Relaxed structures: P3221 SiO2(10-10) on P2/c InNbO4(010)

1 cell of SiO2(10-10) on 1 of InNbO4(010), with [1-210] along [100]; the film is strained by −0.3% and −4.6% in the plane and +1.7% along its normal. The learned potential PET-MAD placed the film on the substrate, for up to three pairs of terminations. DFT then relaxed up to 6 Å on each side of the interface, with the rest of the substrate held and the rest of the film rigid, and the same atoms of each slab alone.

The interface (8 In, 8 Nb, 62 O and 15 Si atoms), relaxed in r2SCAN+rVV10:
93
Lattice="4.8492 0 0 0.092 5.1455 0 0 0 60.48" pbc="T T F"
O 3.589 0.301 7.938
O 1.299 2.284 7.941
In 4.914 3.867 8.524
Nb 2.443 1.291 9.032
O 3.533 2.829 9.596
O 1.451 4.896 9.596
O 3.486 0.286 10.736
O 1.409 2.29 10.736
Nb 2.494 3.861 11.225
In 0.023 1.287 11.975
O 3.738 3.071 12.381
O 1.246 4.646 12.38
O 3.691 0.507 13.72
O 1.204 2.065 13.72
In 0.069 3.859 14.091
Nb 2.448 1.286 14.898
O 3.522 2.887 15.344
O 1.465 4.831 15.344
O 3.476 0.314 16.518
O 1.419 2.259 16.518
Nb 2.494 3.859 16.963
In 0.023 1.286 17.771
O 3.737 3.08 18.142
O 1.25 4.638 18.142
O 3.691 0.507 19.503
O 1.204 2.065 19.503
In 0.069 3.859 19.875
Nb 2.448 1.286 20.682
O 3.522 2.887 21.127
O 1.465 4.831 21.127
O 3.476 0.314 22.302
O 1.419 2.259 22.302
Nb 2.494 3.859 22.747
In 0.023 1.286 23.554
O 3.737 3.08 23.925
O 1.25 4.638 23.925
O 3.66 0.477 25.267
O 1.161 2.039 25.309
In 0.104 3.877 25.651
Nb 2.448 1.269 26.46
O 3.459 2.908 26.769
O 1.422 4.843 27.011
O 3.557 0.301 28.019
O 1.543 2.187 28.189
Nb 2.667 3.808 28.509
In 0.158 1.112 29.302
O 4.025 3.062 29.329
O 1.671 4.611 30.074
O 4.12 0.976 31.089
O 4.847 3.496 31.726
Si 1.471 4.08 31.665
O 2.435 2.831 31.985
Si 3.935 2.221 32.082
O 1.523 0.104 32.764
O 4.374 1.729 33.566
Si 0.573 0.573 34.006
O 4.618 4.501 34.567
O 1.577 1.085 35.161
O 2.502 3.451 35.745
Si 4.012 3.968 35.957
Si 1.579 2.24 36.289
O 0.071 2.755 36.492
O 4.056 5.115 37.092
O 2.123 1.718 37.709
Si 3.052 0.533 38.289
O 2.16 4.533 38.858
O 4.012 1.073 39.465
O 0.08 3.444 40.032
Si 1.584 3.971 40.25
Si 4.003 2.24 40.58
O 2.496 2.755 40.784
O 1.631 5.115 41.384
O 4.547 1.718 42
Si 0.628 0.533 42.581
O 4.585 4.533 43.15
O 1.587 1.073 43.757
O 2.504 3.444 44.324
Si 4.009 3.971 44.542
Si 1.579 2.24 44.872
O 0.071 2.755 45.076
O 4.056 5.115 45.675
O 2.111 1.711 46.296
Si 3.04 0.524 46.865
O 2.165 4.492 47.41
O 3.966 1.073 48.067
O 0.091 3.43 48.675
Si 1.591 3.993 48.826
Si 3.987 2.232 49.189
O 2.51 2.816 49.434
O 1.518 0.092 49.858
O 4.489 1.665 50.621
Si 0.691 0.573 51.161
O 0.846 0.017 52.548

The strained slab of P3221 SiO2(10-10) alone (30 O and 15 Si atoms), relaxed in r2SCAN+rVV10:
45
Lattice="4.8492 0 0 0.092 5.1455 0 0 0 34.56" pbc="T T F"
O 0.514 2.798 6.53
O 4.169 0.212 6.851
Si 4.283 1.701 7.143
O 2.971 2.497 7.666
Si 1.497 3.045 7.78
O 1.62 4.445 8.565
O 0.512 1.836 8.681
Si 0.807 0.393 9.491
O 4.462 4.755 10.081
O 1.666 0.987 10.736
O 2.51 3.431 11.202
Si 4 4.005 11.433
Si 1.576 2.247 11.774
O 0.069 2.762 11.977
O 4.053 5.122 12.577
O 2.12 1.725 13.193
Si 3.05 0.54 13.774
O 2.158 4.54 14.343
O 4.01 1.079 14.95
O 0.078 3.451 15.517
Si 1.582 3.978 15.735
Si 4.001 2.247 16.065
O 2.494 2.762 16.269
O 1.629 5.122 16.868
O 4.545 1.725 17.485
Si 0.625 0.54 18.066
O 4.582 4.54 18.634
O 1.585 1.079 19.241
O 2.502 3.451 19.808
Si 4.007 3.978 20.026
Si 1.576 2.247 20.357
O 0.069 2.762 20.56
O 4.053 5.122 21.16
O 2.109 1.718 21.781
Si 3.038 0.531 22.35
O 2.163 4.499 22.895
O 3.963 1.08 23.552
O 0.089 3.437 24.16
Si 1.589 4 24.311
Si 3.985 2.239 24.674
O 2.507 2.823 24.919
O 1.515 0.099 25.343
O 4.487 1.672 26.106
Si 0.689 0.58 26.645
O 0.843 0.024 28.032

The interface (8 In, 8 Nb, 62 O and 15 Si atoms), relaxed in r2SCAN+rVV10:
93
Lattice="4.8492 0 0 0.092 5.1455 0 0 0 57.6" pbc="T T F"
O 3.589 0.301 6.976
O 1.299 2.284 6.978
In 4.914 3.867 7.562
Nb 2.443 1.291 8.069
O 3.533 2.829 8.633
O 1.451 4.896 8.634
O 3.486 0.286 9.774
O 1.409 2.29 9.774
Nb 2.494 3.861 10.263
In 0.023 1.287 11.012
O 3.738 3.071 11.418
O 1.246 4.646 11.418
O 3.691 0.507 12.757
O 1.204 2.065 12.757
In 0.069 3.859 13.129
Nb 2.448 1.286 13.936
O 3.522 2.887 14.381
O 1.465 4.831 14.381
O 3.476 0.314 15.556
O 1.419 2.259 15.556
Nb 2.494 3.859 16.001
In 0.023 1.286 16.808
O 3.737 3.08 17.18
O 1.25 4.638 17.18
O 3.691 0.507 18.541
O 1.204 2.065 18.541
In 0.069 3.859 18.912
Nb 2.448 1.286 19.719
O 3.522 2.887 20.165
O 1.465 4.831 20.165
O 3.476 0.314 21.339
O 1.419 2.259 21.339
Nb 2.494 3.859 21.784
In 0.023 1.286 22.591
O 3.737 3.08 22.963
O 1.25 4.638 22.963
O 3.679 0.489 24.315
O 1.195 2.058 24.328
In 0.09 3.866 24.686
Nb 2.439 1.265 25.498
O 3.523 2.876 25.89
O 1.458 4.832 25.981
O 3.54 0.311 27.1
O 1.48 2.216 27.175
Nb 2.635 3.817 27.552
In 0.049 1.291 28.36
O 3.86 3.07 28.601
O 1.548 4.554 28.965
O 4.653 0.735 30.283
Si 0.975 4.725 30.532
O 0.351 3.334 31.029
O 2.177 5.125 31.538
O 3.036 2.331 32.219
Si 4.568 2.782 32.408
Si 2.126 1.095 32.718
O 0.613 1.574 32.986
O 4.646 3.957 33.514
O 2.696 0.538 34.112
Si 3.724 4.514 34.706
O 2.742 3.366 35.279
O 4.676 5.061 35.885
O 0.652 2.287 36.452
Si 2.157 2.814 36.67
Si 4.576 1.083 37
O 3.068 1.598 37.204
O 2.204 3.958 37.804
O 0.27 0.56 38.42
Si 1.292 4.522 39.001
O 0.308 3.376 39.569
O 2.252 5.061 40.177
O 3.077 2.287 40.744
Si 4.581 2.814 40.962
Si 2.151 1.083 41.292
O 0.644 1.598 41.496
O 4.628 3.958 42.095
O 2.695 0.56 42.712
Si 3.717 4.522 43.292
O 2.733 3.376 43.861
O 4.676 5.061 44.468
O 0.652 2.287 45.035
Si 2.157 2.814 45.253
Si 4.569 1.075 45.583
O 3.067 1.605 45.804
O 2.245 4.004 46.35
O 0.208 0.476 46.993
Si 1.354 4.557 47.574
O 0.726 3.293 48.324
O 2.199 0.197 48.647
O 4.015 1.805 49.614
Si 2.574 1.259 49.732
Si 0.207 3.056 49.886
O 1.51 2.131 50.501
O 4.504 4.301 50.608

The strained slab of P3221 SiO2(10-10) alone (30 O and 15 Si atoms), relaxed in r2SCAN+rVV10:
45
Lattice="4.8492 0 0 0.092 5.1455 0 0 0 35.84" pbc="T T F"
O 1.459 5.136 7.148
Si 1.363 4.517 8.514
O 0.285 3.463 9.074
O 2.289 4.927 9.789
O 3.113 2.237 10.199
Si 4.595 2.818 10.45
Si 2.189 1.052 10.789
O 0.676 1.582 10.911
O 4.612 3.91 11.637
O 2.725 0.595 12.238
Si 3.707 4.521 12.819
O 2.703 3.394 13.388
O 4.661 5.066 13.996
O 0.637 2.292 14.563
Si 2.142 2.819 14.781
Si 4.561 1.088 15.112
O 3.054 1.603 15.315
O 2.188 3.963 15.915
O 0.255 0.566 16.532
Si 1.277 4.527 17.112
O 0.293 3.381 17.681
O 2.237 5.066 18.288
O 3.062 2.292 18.855
Si 4.566 2.819 19.073
Si 2.136 1.088 19.403
O 0.629 1.603 19.607
O 4.613 3.963 20.206
O 2.68 0.566 20.823
Si 3.702 4.527 21.404
O 2.718 3.381 21.972
O 4.661 5.066 22.58
O 0.637 2.292 23.147
Si 2.142 2.819 23.365
Si 4.554 1.08 23.694
O 3.052 1.61 23.915
O 2.23 4.009 24.461
O 0.193 0.481 25.104
Si 1.339 4.562 25.685
O 0.711 3.299 26.435
O 2.184 0.202 26.758
O 4 1.81 27.725
Si 2.559 1.264 27.843
Si 0.192 3.061 27.998
O 1.495 2.136 28.613
O 4.489 4.306 28.719
